Relaxed structures from a DFT study of a single Cu adatom at a B step (with a triangular microfacet), with Ge in every second site of its edge, of Cu(111)

They can include metastable forms and reference structures, such as a clean host or a free molecule. Learned potentials proposed many of the starting structures, and made any amorphous part.

A clean slab (Cu94Ge2), relaxed in r2SCAN+rVV10 with the first 48 atoms held:
96
Lattice="10.0709 0 0 0 11.8092 0 0 0 24.2" pbc="T T F"
Cu 0 4.294 2
Cu 2.518 4.294 2
Cu 5.035 4.294 2
Cu 7.553 4.294 2
Cu 1.259 6.441 2.38
Cu 3.777 6.441 2.38
Cu 6.294 6.441 2.38
Cu 8.812 6.441 2.38
Cu 0 8.588 2.759
Cu 2.518 8.588 2.759
Cu 5.035 8.588 2.759
Cu 7.553 8.588 2.759
Cu 1.259 10.736 3.139
Cu 3.777 10.736 3.139
Cu 6.294 10.736 3.139
Cu 8.812 10.736 3.139
Cu 0 1.074 3.518
Cu 2.518 1.074 3.518
Cu 5.035 1.074 3.518
Cu 7.553 1.074 3.518
Cu 1.259 3.221 3.898
Cu 3.777 3.221 3.898
Cu 6.294 3.221 3.898
Cu 8.812 3.221 3.898
Cu 0 5.368 4.277
Cu 2.518 5.368 4.277
Cu 5.035 5.368 4.277
Cu 7.553 5.368 4.277
Cu 1.259 7.515 4.657
Cu 3.777 7.515 4.657
Cu 6.294 7.515 4.657
Cu 8.812 7.515 4.657
Cu 0 9.662 5.037
Cu 2.518 9.662 5.037
Cu 5.035 9.662 5.037
Cu 7.553 9.662 5.037
Cu 1.259 0 5.416
Cu 3.777 0 5.416
Cu 6.294 0 5.416
Cu 8.812 0 5.416
Cu 0 2.147 5.796
Cu 2.518 2.147 5.796
Cu 5.035 2.147 5.796
Cu 7.553 2.147 5.796
Cu 1.259 4.294 6.175
Cu 3.777 4.294 6.175
Cu 6.294 4.294 6.175
Cu 8.812 4.294 6.175
Cu 0.004 6.455 6.543
Cu 2.514 6.455 6.543
Cu 5.039 6.455 6.543
Cu 7.549 6.455 6.543
Cu 1.259 8.578 6.944
Cu 3.777 8.581 6.935
Cu 6.294 8.578 6.944
Cu 8.812 8.581 6.935
Cu -0.001 10.724 7.301
Cu 2.518 10.724 7.301
Cu 5.035 10.724 7.301
Cu 7.554 10.724 7.301
Cu 1.259 1.063 7.674
Cu 3.777 1.067 7.674
Cu 6.294 1.063 7.674
Cu 8.812 1.067 7.674
Cu 0.001 3.219 8.059
Cu 2.516 3.219 8.059
Cu 5.037 3.219 8.059
Cu 7.552 3.219 8.059
Cu 1.259 5.389 8.418
Cu 3.777 5.377 8.387
Cu 6.294 5.389 8.418
Cu 8.812 5.377 8.387
Cu 2.522 7.566 8.883
Cu 5.031 7.566 8.883
Cu 7.557 7.566 8.883
Cu 10.067 7.566 8.883
Cu 1.259 9.693 9.202
Cu 3.777 9.701 9.201
Cu 6.294 9.693 9.202
Cu 8.812 9.701 9.201
Cu 0 0.01 9.559
Cu 2.518 0.01 9.559
Cu 5.035 0.01 9.559
Cu 7.553 0.01 9.559
Cu 1.259 2.139 9.929
Cu 3.777 2.138 9.927
Cu 6.294 2.139 9.929
Cu 8.812 2.138 9.927
Cu 0.005 4.262 10.306
Cu 2.513 4.262 10.306
Cu 5.04 4.262 10.306
Cu 7.549 4.262 10.306
Cu 1.259 6.397 10.677
Ge 3.777 6.377 10.727
Cu 6.294 6.397 10.677
Ge 8.812 6.377 10.727

A clean slab (Cu94Ge2), relaxed in PBEsol with the first 48 atoms held:
96
Lattice="10.08 0 0 0 11.8198 0 0 0 24.2218" pbc="T T F"
Cu 0 4.298 2.002
Cu 2.52 4.298 2.002
Cu 5.04 4.298 2.002
Cu 7.56 4.298 2.002
Cu 1.26 6.447 2.382
Cu 3.78 6.447 2.382
Cu 6.3 6.447 2.382
Cu 8.82 6.447 2.382
Cu 0 8.596 2.762
Cu 2.52 8.596 2.762
Cu 5.04 8.596 2.762
Cu 7.56 8.596 2.762
Cu 1.26 10.745 3.142
Cu 3.78 10.745 3.142
Cu 6.3 10.745 3.142
Cu 8.82 10.745 3.142
Cu 0 1.075 3.521
Cu 2.52 1.075 3.521
Cu 5.04 1.075 3.521
Cu 7.56 1.075 3.521
Cu 1.26 3.224 3.901
Cu 3.78 3.224 3.901
Cu 6.3 3.224 3.901
Cu 8.82 3.224 3.901
Cu 0 5.373 4.281
Cu 2.52 5.373 4.281
Cu 5.04 5.373 4.281
Cu 7.56 5.373 4.281
Cu 1.26 7.522 4.661
Cu 3.78 7.522 4.661
Cu 6.3 7.522 4.661
Cu 8.82 7.522 4.661
Cu 0 9.671 5.041
Cu 2.52 9.671 5.041
Cu 5.04 9.671 5.041
Cu 7.56 9.671 5.041
Cu 1.26 0 5.421
Cu 3.78 0 5.421
Cu 6.3 0 5.421
Cu 8.82 0 5.421
Cu 0 2.149 5.801
Cu 2.52 2.149 5.801
Cu 5.04 2.149 5.801
Cu 7.56 2.149 5.801
Cu 1.26 4.298 6.181
Cu 3.78 4.298 6.181
Cu 6.3 4.298 6.181
Cu 8.82 4.298 6.181
Cu 0.004 6.462 6.549
Cu 2.516 6.462 6.549
Cu 5.044 6.462 6.549
Cu 7.556 6.462 6.549
Cu 1.26 8.586 6.949
Cu 3.78 8.589 6.942
Cu 6.3 8.586 6.949
Cu 8.82 8.589 6.942
Cu 0 10.735 7.305
Cu 2.52 10.735 7.305
Cu 5.04 10.735 7.305
Cu 7.56 10.735 7.305
Cu 1.26 1.065 7.679
Cu 3.78 1.068 7.679
Cu 6.3 1.065 7.679
Cu 8.82 1.068 7.679
Cu 0.001 3.221 8.065
Cu 2.519 3.221 8.065
Cu 5.041 3.221 8.065
Cu 7.559 3.221 8.065
Cu 1.26 5.394 8.423
Cu 3.78 5.382 8.394
Cu 6.3 5.394 8.423
Cu 8.82 5.382 8.394
Cu 2.523 7.574 8.892
Cu 5.037 7.574 8.892
Cu 7.563 7.574 8.892
Cu 10.077 7.574 8.892
Cu 1.26 9.703 9.207
Cu 3.78 9.711 9.205
Cu 6.3 9.703 9.207
Cu 8.82 9.711 9.205
Cu 0 0.011 9.564
Cu 2.52 0.011 9.564
Cu 5.04 0.011 9.564
Cu 7.56 0.011 9.564
Cu 1.26 2.138 9.935
Cu 3.78 2.139 9.933
Cu 6.3 2.138 9.935
Cu 8.82 2.139 9.933
Cu 0.005 4.26 10.313
Cu 2.515 4.26 10.313
Cu 5.045 4.26 10.313
Cu 7.555 4.26 10.313
Cu 1.26 6.391 10.677
Ge 3.78 6.376 10.73
Cu 6.3 6.391 10.677
Ge 8.82 6.376 10.73

A clean slab (Cu94Ge2), relaxed in RPBE with the first 48 atoms held:
96
Lattice="10.3891 0 0 0 12.1823 0 0 0 24.9647" pbc="T T F"
Cu 0 4.43 2.063
Cu 2.597 4.43 2.063
Cu 5.194 4.43 2.063
Cu 7.792 4.43 2.063
Cu 1.299 6.645 2.455
Cu 3.896 6.645 2.455
Cu 6.493 6.645 2.455
Cu 9.091 6.645 2.455
Cu 0 8.86 2.846
Cu 2.597 8.86 2.846
Cu 5.194 8.86 2.846
Cu 7.792 8.86 2.846
Cu 1.299 11.075 3.238
Cu 3.896 11.075 3.238
Cu 6.493 11.075 3.238
Cu 9.091 11.075 3.238
Cu 0 1.107 3.629
Cu 2.597 1.107 3.629
Cu 5.194 1.107 3.629
Cu 7.792 1.107 3.629
Cu 1.299 3.322 4.021
Cu 3.896 3.322 4.021
Cu 6.493 3.322 4.021
Cu 9.091 3.322 4.021
Cu 0 5.537 4.413
Cu 2.597 5.537 4.413
Cu 5.194 5.537 4.413
Cu 7.792 5.537 4.413
Cu 1.299 7.752 4.804
Cu 3.896 7.752 4.804
Cu 6.493 7.752 4.804
Cu 9.091 7.752 4.804
Cu 0 9.967 5.196
Cu 2.597 9.967 5.196
Cu 5.194 9.967 5.196
Cu 7.792 9.967 5.196
Cu 1.299 0 5.587
Cu 3.896 0 5.587
Cu 6.493 0 5.587
Cu 9.091 0 5.587
Cu 0 2.215 5.979
Cu 2.597 2.215 5.979
Cu 5.194 2.215 5.979
Cu 7.792 2.215 5.979
Cu 1.299 4.43 6.37
Cu 3.896 4.43 6.37
Cu 6.493 4.43 6.37
Cu 9.091 4.43 6.37
Cu 0.004 6.658 6.745
Cu 2.593 6.658 6.745
Cu 5.199 6.658 6.745
Cu 7.788 6.658 6.745
Cu 1.299 8.847 7.162
Cu 6.493 8.847 7.162
Cu 3.896 8.85 7.152
Cu 9.091 8.85 7.152
Cu -0.001 11.066 7.523
Cu 2.598 11.066 7.523
Cu 5.194 11.066 7.523
Cu 7.792 11.066 7.523
Cu 1.299 1.098 7.912
Cu 3.896 1.103 7.912
Cu 6.493 1.098 7.912
Cu 9.091 1.103 7.912
Cu 0.001 3.322 8.309
Cu 2.596 3.322 8.309
Cu 5.196 3.322 8.309
Cu 7.791 3.322 8.309
Cu 3.896 5.549 8.648
Cu 9.091 5.549 8.648
Cu 1.299 5.562 8.679
Cu 6.493 5.562 8.679
Cu 2.602 7.805 9.168
Cu 5.189 7.805 9.168
Cu 7.797 7.805 9.168
Cu 10.384 7.805 9.168
Cu 1.299 10.004 9.479
Cu 3.896 10.013 9.477
Cu 6.493 10.004 9.479
Cu 9.091 10.013 9.477
Cu 0.001 0.013 9.854
Cu 2.597 0.013 9.854
Cu 5.195 0.013 9.854
Cu 7.791 0.013 9.854
Cu 1.299 2.208 10.237
Cu 3.896 2.205 10.236
Cu 6.493 2.208 10.237
Cu 9.091 2.205 10.236
Cu 0.004 4.393 10.628
Cu 2.594 4.393 10.628
Cu 5.198 4.393 10.628
Cu 7.788 4.393 10.628
Cu 1.299 6.584 11.009
Ge 3.896 6.563 11.05
Cu 6.493 6.584 11.009
Ge 9.091 6.563 11.05
